Relaxed structures from a DFT study of these cases:
- a single W adatom on bare AlN(10-10)
- a 2-atom W cluster on bare AlN(10-10)
- a 3-atom W cluster on bare AlN(10-10)
- a 4-atom W cluster on bare AlN(10-10)
- a 5-atom W cluster on bare AlN(10-10)
- a 6-atom W cluster on bare AlN(10-10)

They can include metastable forms and reference structures, such as a clean host or a free molecule. Learned potentials proposed many of the starting structures, and made any amorphous part.

A slab (Al48N48W5), relaxed in r2SCAN+rVV10 with the first 48 atoms held:
101
Lattice="10.556 0 0 -4.6852 8.7729 0 0 0 27.4" pbc="T T F"
N 8.3 0.931 2
N 0.482 2.393 2
N 3.22 3.856 2
N 5.958 5.318 2
N -1.861 6.78 2
N 0.877 8.242 2
Al 1.306 0.851 2.201
Al 4.044 2.313 2.201
Al 6.782 3.775 2.201
Al -1.037 5.237 2.201
Al 1.701 6.699 2.201
Al 4.439 8.161 2.201
Al 6.656 0.716 2.763
N 3.024 0.928 2.84
Al -1.162 2.178 2.763
N 5.762 2.39 2.84
Al 1.576 3.64 2.763
N -2.057 3.853 2.84
Al 4.313 5.102 2.763
N 0.681 5.315 2.84
Al -3.505 6.564 2.763
N 3.419 6.777 2.84
Al -0.767 8.026 2.763
N -4.399 8.239 2.84
N 6.92 0.221 4.64
N -0.898 1.683 4.64
N 1.84 3.146 4.64
N 4.577 4.608 4.64
N -3.241 6.07 4.64
N -0.503 7.532 4.64
Al -0.01 0.019 4.68
Al 2.728 1.482 4.68
Al 5.466 2.944 4.68
Al -2.352 4.406 4.68
Al 0.386 5.868 4.68
Al 3.124 7.33 4.68
Al 5.277 0.003 5.512
N 1.644 0.218 5.535
Al 8.015 1.465 5.512
N 4.381 1.681 5.535
Al 0.197 2.927 5.512
N 7.119 3.143 5.535
Al 2.935 4.389 5.512
N -0.699 4.605 5.535
Al 5.672 5.852 5.512
N 2.039 6.067 5.535
Al -2.146 7.314 5.512
N 4.776 7.529 5.535
Al 1.365 0.734 7.342
N 8.283 0.945 7.328
Al 4.107 2.198 7.343
N 0.46 2.402 7.285
N 3.227 3.881 7.293
Al -0.989 5.129 7.339
N 5.96 5.345 7.331
Al 1.76 6.598 7.338
N -1.873 6.799 7.321
N 0.864 8.265 7.329
Al 6.85 3.662 7.363
Al 4.499 8.039 7.362
Al 1.54 3.693 8.1
Al 6.643 0.726 8.205
N 3.026 0.931 8.227
Al -1.178 2.221 8.179
Al 4.3 5.141 8.174
N 0.656 5.364 8.2
Al -3.492 6.589 8.231
Al -0.789 8.036 8.2
N -4.398 8.252 8.232
N 5.748 2.395 8.253
N -2.064 3.894 8.254
N 3.383 6.798 8.262
N 1.848 3.119 9.794
Al 2.71 1.486 10.017
N 9.654 1.645 9.953
N 4.631 4.596 9.977
Al 0.388 5.833 10.044
N -0.513 7.531 10.031
N 6.906 0.177 10.088
Al 5.538 2.945 10.089
N -3.187 6.076 10.081
Al 5.83 8.744 10.06
Al -2.282 4.384 10.163
Al 3.111 7.243 10.165
Al 5.194 0.091 10.738
Al 7.992 1.559 10.696
Al 2.93 4.352 10.684
Al 5.639 5.959 10.693
Al 0.228 2.913 10.787
N 1.605 0.242 10.935
N 7.161 3.113 10.898
N -0.593 4.56 10.924
N 4.775 7.494 10.878
N 4.389 1.706 11.001
N 1.997 5.946 10.976
Al -2.148 7.372 11.016
W 1.407 1.463 12.641
W 3.383 2.672 12.667
W 1.323 4.51 12.707
W -0.188 2.876 13.834
W 1.967 3.397 14.659

A slab (Al48N48W5, net moment 2 μB), relaxed in r2SCAN+rVV10 with the first 48 atoms held:
101
Lattice="10.556 0 0 -4.6852 8.7729 0 0 0 27.4" pbc="T T F"
N 8.3 0.931 2
N 0.482 2.393 2
N 3.22 3.856 2
N 5.958 5.318 2
N -1.861 6.78 2
N 0.877 8.242 2
Al 1.306 0.851 2.201
Al 4.044 2.313 2.201
Al 6.782 3.775 2.201
Al -1.037 5.237 2.201
Al 1.701 6.699 2.201
Al 4.439 8.161 2.201
Al 6.656 0.716 2.763
N 3.024 0.928 2.84
Al -1.162 2.178 2.763
N 5.762 2.39 2.84
Al 1.576 3.64 2.763
N -2.057 3.853 2.84
Al 4.313 5.102 2.763
N 0.681 5.315 2.84
Al -3.505 6.564 2.763
N 3.419 6.777 2.84
Al -0.767 8.026 2.763
N -4.399 8.239 2.84
N 6.92 0.221 4.64
N -0.898 1.683 4.64
N 1.84 3.146 4.64
N 4.577 4.608 4.64
N -3.241 6.07 4.64
N -0.503 7.532 4.64
Al -0.01 0.019 4.68
Al 2.728 1.482 4.68
Al 5.466 2.944 4.68
Al -2.352 4.406 4.68
Al 0.386 5.868 4.68
Al 3.124 7.33 4.68
Al 5.277 0.003 5.512
N 1.644 0.218 5.535
Al 8.015 1.465 5.512
N 4.381 1.681 5.535
Al 0.197 2.927 5.512
N 7.119 3.143 5.535
Al 2.935 4.389 5.512
N -0.699 4.605 5.535
Al 5.672 5.852 5.512
N 2.039 6.067 5.535
Al -2.146 7.314 5.512
N 4.776 7.529 5.535
Al 1.367 0.74 7.347
N 8.287 0.949 7.323
Al 4.095 2.195 7.34
N 0.474 2.414 7.323
Al 6.831 3.664 7.319
N 3.211 3.881 7.344
Al -0.972 5.134 7.319
N 5.946 5.339 7.317
Al 1.77 6.591 7.339
N -1.872 6.801 7.317
Al 4.497 8.049 7.348
N 0.861 8.263 7.344
Al 6.656 0.74 8.211
N 3.006 0.961 8.233
Al -1.166 2.186 8.2
N 5.752 2.409 8.2
Al 1.555 3.653 8.211
N -2.06 3.859 8.166
Al 4.308 5.155 8.211
N 0.672 5.333 8.2
Al -3.536 6.622 8.184
N 3.402 6.81 8.233
Al -0.808 8.061 8.211
N -4.42 8.279 8.211
Al -2.359 4.418 9.907
N -3.234 6.057 9.948
N -0.882 1.654 10.012
Al 5.406 2.897 9.997
N 4.602 4.596 10.047
Al 0.458 5.891 9.997
N -0.508 7.505 10.047
N 6.952 0.201 10.065
Al 2.741 1.419 10.12
N 1.839 3.108 10.065
Al 3.168 7.285 10.12
Al -4.662 8.73 10.091
Al 5.225 0.1 10.686
N 7.12 3.097 10.734
Al 2.883 4.486 10.686
N -0.662 4.579 10.733
N 1.654 0.177 10.882
Al 8.058 1.459 10.879
N 4.407 1.658 10.869
Al 0.178 2.889 10.879
Al 5.688 5.925 10.893
N 2.043 6.034 10.869
Al -2.215 7.341 10.893
N 4.806 7.498 10.882
W 7.208 3.629 12.628
W -1.153 4.802 12.628
W -3.161 5.922 13.548
W -1.479 2.771 13.929
W -2.399 4.495 15.195

A slab (Al48N48W5, net moment 1 μB), relaxed in PBEsol with the first 48 atoms held:
101
Lattice="10.556 0 0 -4.6852 8.7729 0 0 0 27.4" pbc="T T F"
N 8.3 0.931 2
N 0.482 2.393 2
N 3.22 3.856 2
N 5.958 5.318 2
N -1.861 6.78 2
N 0.877 8.242 2
Al 1.306 0.851 2.201
Al 4.044 2.313 2.201
Al 6.782 3.775 2.201
Al -1.037 5.237 2.201
Al 1.701 6.699 2.201
Al 4.439 8.161 2.201
Al 6.656 0.716 2.763
N 3.024 0.928 2.84
Al -1.162 2.178 2.763
N 5.762 2.39 2.84
Al 1.576 3.64 2.763
N -2.057 3.853 2.84
Al 4.313 5.102 2.763
N 0.681 5.315 2.84
Al -3.505 6.564 2.763
N 3.419 6.777 2.84
Al -0.767 8.026 2.763
N -4.399 8.239 2.84
N 6.92 0.221 4.64
N -0.898 1.683 4.64
N 1.84 3.146 4.64
N 4.577 4.608 4.64
N -3.241 6.07 4.64
N -0.503 7.532 4.64
Al -0.01 0.019 4.68
Al 2.728 1.482 4.68
Al 5.466 2.944 4.68
Al -2.352 4.406 4.68
Al 0.386 5.868 4.68
Al 3.124 7.33 4.68
Al 5.277 0.003 5.512
N 1.644 0.218 5.535
Al 8.015 1.465 5.512
N 4.381 1.681 5.535
Al 0.197 2.927 5.512
N 7.119 3.143 5.535
Al 2.935 4.389 5.512
N -0.699 4.605 5.535
Al 5.672 5.852 5.512
N 2.039 6.067 5.535
Al -2.146 7.314 5.512
N 4.776 7.529 5.535
Al 1.362 0.737 7.335
Al 4.107 2.203 7.335
N 0.46 2.407 7.306
N 3.22 3.881 7.306
Al -0.992 5.13 7.33
Al 1.765 6.602 7.331
N -1.873 6.804 7.33
N 0.864 8.265 7.33
N 8.282 0.955 7.352
Al 6.84 3.659 7.356
N 5.948 5.346 7.351
Al 4.502 8.049 7.356
Al 1.554 3.681 8.15
Al 6.622 0.73 8.241
N 3.021 0.934 8.19
Al -1.162 2.21 8.229
N -2.066 3.883 8.245
Al 4.286 5.12 8.229
N 0.661 5.351 8.179
Al -3.498 6.601 8.241
N 3.399 6.801 8.245
Al -0.776 8.044 8.237
N 5.737 2.41 8.251
N -4.403 8.27 8.251
N 1.863 3.101 9.866
Al 2.743 1.452 9.963
Al 0.386 5.865 9.971
N -0.502 7.529 10.048
N 6.895 0.196 10.083
N -0.868 1.661 10.063
Al 5.516 2.927 10.086
Al 8.183 4.366 10.08
N 4.579 4.569 10.063
N -3.206 6.077 10.084
Al 3.168 7.325 10.08
Al 5.847 8.742 10.085
Al 7.969 1.555 10.72
Al 5.623 5.94 10.72
N -0.651 4.549 10.806
N 2.058 5.997 10.805
N 1.665 0.227 10.903
N 4.362 1.668 10.904
Al 0.314 2.88 10.919
N 7.136 3.119 10.917
Al 2.908 4.266 10.918
N 4.787 7.502 10.917
Al -2.078 7.283 11.088
Al 0.581 8.699 11.09
W -0.388 4.904 12.729
W 1.616 5.977 12.727
W 1.808 0.787 12.809
W 3.818 1.858 12.809
W 1.728 3.355 13.1

A slab (Al48N48W5, net moment 2 μB), relaxed in rev-vdW-DF2 with the first 48 atoms held:
101
Lattice="10.556 0 0 -4.6852 8.7729 0 0 0 27.4" pbc="T T F"
N 8.3 0.931 2
N 0.482 2.393 2
N 3.22 3.856 2
N 5.958 5.318 2
N -1.861 6.78 2
N 0.877 8.242 2
Al 1.306 0.851 2.201
Al 4.044 2.313 2.201
Al 6.782 3.775 2.201
Al -1.037 5.237 2.201
Al 1.701 6.699 2.201
Al 4.439 8.161 2.201
Al 6.656 0.716 2.763
N 3.024 0.928 2.84
Al -1.162 2.178 2.763
N 5.762 2.39 2.84
Al 1.576 3.64 2.763
N -2.057 3.853 2.84
Al 4.313 5.102 2.763
N 0.681 5.315 2.84
Al -3.505 6.564 2.763
N 3.419 6.777 2.84
Al -0.767 8.026 2.763
N -4.399 8.239 2.84
N 6.92 0.221 4.64
N -0.898 1.683 4.64
N 1.84 3.146 4.64
N 4.577 4.608 4.64
N -3.241 6.07 4.64
N -0.503 7.532 4.64
Al -0.01 0.019 4.68
Al 2.728 1.482 4.68
Al 5.466 2.944 4.68
Al -2.352 4.406 4.68
Al 0.386 5.868 4.68
Al 3.124 7.33 4.68
Al 5.277 0.003 5.512
N 1.644 0.218 5.535
Al 8.015 1.465 5.512
N 4.381 1.681 5.535
Al 0.197 2.927 5.512
N 7.119 3.143 5.535
Al 2.935 4.389 5.512
N -0.699 4.605 5.535
Al 5.672 5.852 5.512
N 2.039 6.067 5.535
Al -2.146 7.314 5.512
N 4.776 7.529 5.535
Al 1.365 0.739 7.349
Al 4.104 2.202 7.35
N 0.462 2.406 7.31
N 3.22 3.88 7.311
Al -0.993 5.126 7.332
Al 1.77 6.601 7.332
N -1.876 6.803 7.331
N 0.867 8.268 7.332
N 8.285 0.956 7.357
Al 6.834 3.655 7.365
N 5.944 5.343 7.358
Al 4.508 8.05 7.364
Al 6.624 0.736 8.248
N 3.017 0.941 8.229
Al -1.154 2.206 8.244
Al 1.56 3.669 8.168
N -2.068 3.877 8.25
Al 4.285 5.111 8.247
N 0.666 5.344 8.172
Al -3.504 6.602 8.246
Al -0.781 8.053 8.229
N 5.73 2.411 8.28
N 3.405 6.8 8.253
N -4.4 8.276 8.275
N 1.868 3.094 9.89
Al 0.382 5.877 9.947
Al 2.753 1.436 10.033
N -0.508 7.543 10.026
N 6.91 0.207 10.089
N -0.849 1.672 10.093
Al 5.498 2.907 10.14
Al 8.172 4.365 10.08
N 4.559 4.56 10.099
N -3.223 6.071 10.086
Al 3.176 7.333 10.084
Al 5.871 8.746 10.132
Al 7.984 1.56 10.746
Al 5.612 5.931 10.747
N -0.66 4.574 10.796
N 2.044 6.016 10.798
N 7.138 3.119 10.939
N 4.788 7.502 10.941
N 1.676 0.203 11.009
N 4.372 1.642 11.021
Al 0.318 2.925 10.957
Al 2.867 4.286 10.96
Al -2.07 7.256 11.083
Al 0.599 8.679 11.086
W -0.522 5.145 12.693
W 1.488 6.214 12.695
W 1.691 0.981 12.911
W 3.692 2.039 12.922
W 1.631 3.517 13.204

A slab (Al48N48W5), relaxed in PBEsol with the first 48 atoms held:
101
Lattice="10.556 0 0 -4.6852 8.7729 0 0 0 27.4" pbc="T T F"
N 8.3 0.931 2
N 0.482 2.393 2
N 3.22 3.856 2
N 5.958 5.318 2
N -1.861 6.78 2
N 0.877 8.242 2
Al 1.306 0.851 2.201
Al 4.044 2.313 2.201
Al 6.782 3.775 2.201
Al -1.037 5.237 2.201
Al 1.701 6.699 2.201
Al 4.439 8.161 2.201
Al 6.656 0.716 2.763
N 3.024 0.928 2.84
Al -1.162 2.178 2.763
N 5.762 2.39 2.84
Al 1.576 3.64 2.763
N -2.057 3.853 2.84
Al 4.313 5.102 2.763
N 0.681 5.315 2.84
Al -3.505 6.564 2.763
N 3.419 6.777 2.84
Al -0.767 8.026 2.763
N -4.399 8.239 2.84
N 6.92 0.221 4.64
N -0.898 1.683 4.64
N 1.84 3.146 4.64
N 4.577 4.608 4.64
N -3.241 6.07 4.64
N -0.503 7.532 4.64
Al -0.01 0.019 4.68
Al 2.728 1.482 4.68
Al 5.466 2.944 4.68
Al -2.352 4.406 4.68
Al 0.386 5.868 4.68
Al 3.124 7.33 4.68
Al 5.277 0.003 5.512
N 1.644 0.218 5.535
Al 8.015 1.465 5.512
N 4.381 1.681 5.535
Al 0.197 2.927 5.512
N 7.119 3.143 5.535
Al 2.935 4.389 5.512
N -0.699 4.605 5.535
Al 5.672 5.852 5.512
N 2.039 6.067 5.535
Al -2.146 7.314 5.512
N 4.776 7.529 5.535
N 8.288 0.951 7.329
Al 4.093 2.195 7.344
N 0.473 2.415 7.328
Al 6.83 3.663 7.321
N 3.21 3.884 7.35
Al -0.97 5.134 7.321
N 5.945 5.341 7.323
Al 1.772 6.593 7.344
N -1.873 6.803 7.323
N 0.859 8.266 7.35
Al 1.367 0.74 7.354
Al 4.497 8.049 7.355
Al 6.66 0.738 8.227
Al -1.164 2.181 8.222
N 5.749 2.408 8.206
Al 1.555 3.649 8.227
N -2.059 3.857 8.163
Al 4.308 5.155 8.224
N 0.674 5.335 8.206
Al -3.537 6.625 8.197
Al -0.809 8.06 8.224
N -4.423 8.283 8.228
N 3.005 0.963 8.251
N 3.4 6.812 8.251
Al -2.361 4.423 9.9
N -0.88 1.65 10.038
Al 5.399 2.895 10.002
Al 0.464 5.896 10.002
N -3.237 6.062 9.968
N 6.956 0.2 10.081
Al 2.741 1.416 10.141
N 1.837 3.104 10.081
N 4.602 4.6 10.063
Al 3.171 7.283 10.141
N -0.51 7.507 10.063
Al -4.659 8.725 10.115
Al 5.228 0.103 10.7
N 7.125 3.094 10.721
Al 2.879 4.486 10.7
N -0.662 4.573 10.721
N 1.653 0.18 10.928
Al 8.067 1.442 10.937
N 4.407 1.667 10.908
Al 0.187 2.871 10.937
Al 5.691 5.916 10.938
N 2.036 6.038 10.907
Al -2.21 7.334 10.938
N 4.803 7.5 10.928
W 7.214 3.634 12.585
W -1.16 4.8 12.585
W -3.169 5.935 13.522
W -1.468 2.751 13.867
W -2.39 4.478 15.156

A slab (Al48N48W5), relaxed in rev-vdW-DF2 with the first 48 atoms held:
101
Lattice="10.556 0 0 -4.6852 8.7729 0 0 0 27.4" pbc="T T F"
N 8.3 0.931 2
N 0.482 2.393 2
N 3.22 3.856 2
N 5.958 5.318 2
N -1.861 6.78 2
N 0.877 8.242 2
Al 1.306 0.851 2.201
Al 4.044 2.313 2.201
Al 6.782 3.775 2.201
Al -1.037 5.237 2.201
Al 1.701 6.699 2.201
Al 4.439 8.161 2.201
Al 6.656 0.716 2.763
N 3.024 0.928 2.84
Al -1.162 2.178 2.763
N 5.762 2.39 2.84
Al 1.576 3.64 2.763
N -2.057 3.853 2.84
Al 4.313 5.102 2.763
N 0.681 5.315 2.84
Al -3.505 6.564 2.763
N 3.419 6.777 2.84
Al -0.767 8.026 2.763
N -4.399 8.239 2.84
N 6.92 0.221 4.64
N -0.898 1.683 4.64
N 1.84 3.146 4.64
N 4.577 4.608 4.64
N -3.241 6.07 4.64
N -0.503 7.532 4.64
Al -0.01 0.019 4.68
Al 2.728 1.482 4.68
Al 5.466 2.944 4.68
Al -2.352 4.406 4.68
Al 0.386 5.868 4.68
Al 3.124 7.33 4.68
Al 5.277 0.003 5.512
N 1.644 0.218 5.535
Al 8.015 1.465 5.512
N 4.381 1.681 5.535
Al 0.197 2.927 5.512
N 7.119 3.143 5.535
Al 2.935 4.389 5.512
N -0.699 4.605 5.535
Al 5.672 5.852 5.512
N 2.039 6.067 5.535
Al -2.146 7.314 5.512
N 4.776 7.529 5.535
N 8.287 0.951 7.334
N 0.473 2.415 7.334
Al 6.832 3.662 7.328
Al -0.971 5.132 7.328
N 5.945 5.341 7.329
N -1.873 6.803 7.329
Al 1.368 0.738 7.361
Al 4.095 2.194 7.351
N 3.211 3.882 7.353
Al 1.771 6.59 7.351
Al 4.498 8.047 7.361
N 0.86 8.264 7.353
Al 6.658 0.736 8.236
Al -1.163 2.18 8.231
N 5.752 2.409 8.223
Al 1.557 3.649 8.236
N -2.059 3.858 8.182
Al 4.308 5.153 8.236
N 0.671 5.333 8.223
Al -3.535 6.621 8.212
Al -0.806 8.059 8.236
N -4.422 8.281 8.24
N 3.006 0.962 8.262
N 3.4 6.81 8.262
Al -2.359 4.419 9.923
Al 5.408 2.896 10.026
Al 0.458 5.89 10.026
N -3.236 6.06 9.989
N 6.953 0.2 10.094
N -0.882 1.654 10.056
N 1.839 3.106 10.094
N 4.602 4.598 10.079
N -0.509 7.506 10.079
Al -4.66 8.728 10.13
Al 2.743 1.418 10.158
Al 3.167 7.283 10.158
Al 5.23 0.095 10.739
Al 2.884 4.48 10.739
N 7.13 3.097 10.762
N -0.667 4.571 10.762
N 1.653 0.181 10.939
N 4.41 1.665 10.925
N 2.036 6.034 10.926
N 4.802 7.5 10.939
Al 8.063 1.44 10.955
Al 0.191 2.873 10.955
Al 5.688 5.915 10.961
Al -2.207 7.336 10.961
W 7.21 3.626 12.649
W -1.151 4.798 12.649
W -3.172 5.941 13.577
W -1.467 2.748 13.952
W -2.397 4.489 15.242

A slab (Al48N48W6, net moment 2 μB), relaxed in r2SCAN+rVV10 with the first 48 atoms held:
102
Lattice="10.556 0 0 -4.6852 8.7729 0 0 0 27.4" pbc="T T F"
N 8.3 0.931 2
N 0.482 2.393 2
N 3.22 3.856 2
N 5.958 5.318 2
N -1.861 6.78 2
N 0.877 8.242 2
Al 1.306 0.851 2.201
Al 4.044 2.313 2.201
Al 6.782 3.775 2.201
Al -1.037 5.237 2.201
Al 1.701 6.699 2.201
Al 4.439 8.161 2.201
Al 6.656 0.716 2.763
N 3.024 0.928 2.84
Al -1.162 2.178 2.763
N 5.762 2.39 2.84
Al 1.576 3.64 2.763
N -2.057 3.853 2.84
Al 4.313 5.102 2.763
N 0.681 5.315 2.84
Al -3.505 6.564 2.763
N 3.419 6.777 2.84
Al -0.767 8.026 2.763
N -4.399 8.239 2.84
N 6.92 0.221 4.64
N -0.898 1.683 4.64
N 1.84 3.146 4.64
N 4.577 4.608 4.64
N -3.241 6.07 4.64
N -0.503 7.532 4.64
Al -0.01 0.019 4.68
Al 2.728 1.482 4.68
Al 5.466 2.944 4.68
Al -2.352 4.406 4.68
Al 0.386 5.868 4.68
Al 3.124 7.33 4.68
Al 5.277 0.003 5.512
N 1.644 0.218 5.535
Al 8.015 1.465 5.512
N 4.381 1.681 5.535
Al 0.197 2.927 5.512
N 7.119 3.143 5.535
Al 2.935 4.389 5.512
N -0.699 4.605 5.535
Al 5.672 5.852 5.512
N 2.039 6.067 5.535
Al -2.146 7.314 5.512
N 4.776 7.529 5.535
Al 1.367 0.744 7.332
N 8.291 0.954 7.32
Al 4.098 2.196 7.345
N 0.474 2.413 7.306
Al 6.832 3.665 7.326
N 3.211 3.88 7.33
Al -0.975 5.133 7.327
N 5.946 5.34 7.323
Al 1.759 6.588 7.344
N -1.874 6.8 7.324
Al 4.493 8.054 7.333
N 0.866 8.268 7.342
Al 6.66 0.754 8.219
N 3.001 0.942 8.235
Al -1.169 2.213 8.198
N 5.748 2.418 8.22
Al 1.549 3.661 8.196
N -2.073 3.88 8.178
Al 4.309 5.138 8.209
N 0.659 5.339 8.225
Al -3.521 6.593 8.209
N 3.41 6.806 8.226
Al -0.794 8.046 8.215
N -4.407 8.257 8.199
Al 0.006 0.004 9.983
N -0.848 1.674 9.956
Al 5.434 2.895 10.043
N 1.856 3.114 9.99
Al 8.203 4.396 9.957
N 4.598 4.6 10.044
N 7.312 6.06 10.012
N -0.507 7.509 10.048
N 6.955 0.213 10.052
Al 2.766 1.462 10.074
Al 0.42 5.849 10.063
Al 3.091 7.284 10.054
Al 5.237 0.098 10.7
Al 2.874 4.465 10.694
N 7.14 3.096 10.779
N -0.721 4.573 10.817
N 1.648 0.18 10.911
N 4.395 1.651 10.879
N 2.048 6.028 10.872
N 4.771 7.522 10.854
Al 8.128 1.428 10.956
Al 0.244 2.873 10.957
Al 5.701 5.842 10.961
Al -2.149 7.264 10.965
W 7.287 3.464 12.709
W 0.93 0.479 12.803
W -1.148 4.394 12.771
W 4.845 8.055 12.803
W 8.987 1.667 13.525
W 0.576 2.803 13.578

A slab (Al48N48W6, net moment 2 μB), relaxed in r2SCAN+rVV10 with the first 48 atoms held:
102
Lattice="10.556 0 0 -4.6852 8.7729 0 0 0 27.4" pbc="T T F"
N 8.3 0.931 2
N 0.482 2.393 2
N 3.22 3.856 2
N 5.958 5.318 2
N -1.861 6.78 2
N 0.877 8.242 2
Al 1.306 0.851 2.201
Al 4.044 2.313 2.201
Al 6.782 3.775 2.201
Al -1.037 5.237 2.201
Al 1.701 6.699 2.201
Al 4.439 8.161 2.201
Al 6.656 0.716 2.763
N 3.024 0.928 2.84
Al -1.162 2.178 2.763
N 5.762 2.39 2.84
Al 1.576 3.64 2.763
N -2.057 3.853 2.84
Al 4.313 5.102 2.763
N 0.681 5.315 2.84
Al -3.505 6.564 2.763
N 3.419 6.777 2.84
Al -0.767 8.026 2.763
N -4.399 8.239 2.84
N 6.92 0.221 4.64
N -0.898 1.683 4.64
N 1.84 3.146 4.64
N 4.577 4.608 4.64
N -3.241 6.07 4.64
N -0.503 7.532 4.64
Al -0.01 0.019 4.68
Al 2.728 1.482 4.68
Al 5.466 2.944 4.68
Al -2.352 4.406 4.68
Al 0.386 5.868 4.68
Al 3.124 7.33 4.68
Al 5.277 0.003 5.512
N 1.644 0.218 5.535
Al 8.015 1.465 5.512
N 4.381 1.681 5.535
Al 0.197 2.927 5.512
N 7.119 3.143 5.535
Al 2.935 4.389 5.512
N -0.699 4.605 5.535
Al 5.672 5.852 5.512
N 2.039 6.067 5.535
Al -2.146 7.314 5.512
N 4.776 7.529 5.535
Al 1.365 0.741 7.331
N 8.287 0.954 7.317
Al 4.099 2.203 7.33
N 0.472 2.411 7.316
Al 6.836 3.667 7.326
N 3.206 3.886 7.337
Al -0.971 5.135 7.326
N 5.947 5.34 7.321
N -1.873 6.801 7.322
Al 4.487 8.054 7.332
N 0.869 8.263 7.339
Al 1.764 6.586 7.356
Al 6.657 0.749 8.218
N 3.009 0.946 8.21
Al -1.178 2.208 8.201
N 5.746 2.416 8.198
Al 1.545 3.661 8.208
N -2.063 3.882 8.179
Al 4.31 5.15 8.213
N 0.658 5.334 8.239
Al -3.521 6.592 8.207
N 3.414 6.817 8.247
Al -0.789 8.043 8.21
N 6.139 8.252 8.196
Al 2.787 1.484 10.029
N 9.662 1.653 9.97
Al 5.418 2.911 10.006
N 1.849 3.12 10.025
Al -2.341 4.407 9.957
N 4.593 4.62 10.036
N -3.232 6.069 10.004
N -0.492 7.491 10.042
Al 5.866 8.768 9.976
N 6.952 0.212 10.053
Al 0.43 5.831 10.085
Al 3.114 7.292 10.099
Al 5.237 0.094 10.699
N 7.106 3.133 10.715
Al 2.885 4.482 10.699
N 1.671 0.204 10.791
N 4.401 1.653 10.848
N -0.702 4.534 10.874
N 2.052 6.034 10.89
Al -2.138 7.272 10.933
Al 8.039 1.5 10.952
Al 0.23 2.803 10.953
Al 5.729 5.822 11.01
N 4.798 7.522 10.954
W 7.111 3.643 12.649
W 1.356 0.199 12.769
W -1.214 4.242 12.786
W 4.987 8.433 12.765
W 8.339 1.715 13.623
W 0.153 2.19 13.584

A slab (Al48N48W6, net moment 4 μB), relaxed in r2SCAN+rVV10 with the first 48 atoms held:
102
Lattice="10.556 0 0 -4.6852 8.7729 0 0 0 27.4" pbc="T T F"
N 8.3 0.931 2
N 0.482 2.393 2
N 3.22 3.856 2
N 5.958 5.318 2
N -1.861 6.78 2
N 0.877 8.242 2
Al 1.306 0.851 2.201
Al 4.044 2.313 2.201
Al 6.782 3.775 2.201
Al -1.037 5.237 2.201
Al 1.701 6.699 2.201
Al 4.439 8.161 2.201
Al 6.656 0.716 2.763
N 3.024 0.928 2.84
Al -1.162 2.178 2.763
N 5.762 2.39 2.84
Al 1.576 3.64 2.763
N -2.057 3.853 2.84
Al 4.313 5.102 2.763
N 0.681 5.315 2.84
Al -3.505 6.564 2.763
N 3.419 6.777 2.84
Al -0.767 8.026 2.763
N -4.399 8.239 2.84
N 6.92 0.221 4.64
N -0.898 1.683 4.64
N 1.84 3.146 4.64
N 4.577 4.608 4.64
N -3.241 6.07 4.64
N -0.503 7.532 4.64
Al -0.01 0.019 4.68
Al 2.728 1.482 4.68
Al 5.466 2.944 4.68
Al -2.352 4.406 4.68
Al 0.386 5.868 4.68
Al 3.124 7.33 4.68
Al 5.277 0.003 5.512
N 1.644 0.218 5.535
Al 8.015 1.465 5.512
N 4.381 1.681 5.535
Al 0.197 2.927 5.512
N 7.119 3.143 5.535
Al 2.935 4.389 5.512
N -0.699 4.605 5.535
Al 5.672 5.852 5.512
N 2.039 6.067 5.535
Al -2.146 7.314 5.512
N 4.776 7.529 5.535
Al 1.368 0.745 7.33
N 8.291 0.954 7.319
Al 4.098 2.197 7.344
N 0.474 2.414 7.306
Al 6.831 3.665 7.326
N 3.212 3.881 7.33
Al -0.976 5.133 7.327
N 5.946 5.34 7.324
Al 1.759 6.587 7.344
N -1.876 6.8 7.324
Al 4.493 8.053 7.332
N 0.866 8.268 7.341
Al 6.66 0.754 8.218
N 3.002 0.942 8.233
Al -1.171 2.214 8.196
N 5.749 2.418 8.221
Al 1.55 3.663 8.195
N -2.073 3.881 8.18
Al 4.31 5.137 8.215
N 0.659 5.339 8.226
Al 7.034 6.59 8.214
N 3.411 6.805 8.226
Al -0.795 8.044 8.213
N -4.406 8.256 8.195
Al 0.005 0.008 9.972
N 6.952 0.211 10.048
N -0.851 1.674 9.953
Al 5.437 2.897 10.046
N 1.858 3.116 9.987
Al 8.199 4.394 9.959
N 4.598 4.601 10.046
N 7.309 6.06 10.022
N -0.508 7.506 10.046
Al 2.768 1.465 10.069
Al 0.421 5.846 10.065
Al 3.089 7.283 10.052
Al 5.235 0.097 10.697
Al 2.877 4.462 10.711
N 7.143 3.095 10.782
N -0.721 4.568 10.822
N 4.776 7.527 10.844
N 1.645 0.183 10.899
N 4.396 1.651 10.878
Al 0.245 2.867 10.948
N 2.048 6.028 10.873
Al 8.118 1.431 10.955
Al 5.701 5.831 10.99
Al -2.151 7.27 10.964
W 7.305 3.443 12.725
W 0.947 0.453 12.794
W -1.127 4.378 12.774
W 4.87 7.992 12.786
W 9.006 1.659 13.506
W 0.596 2.783 13.567
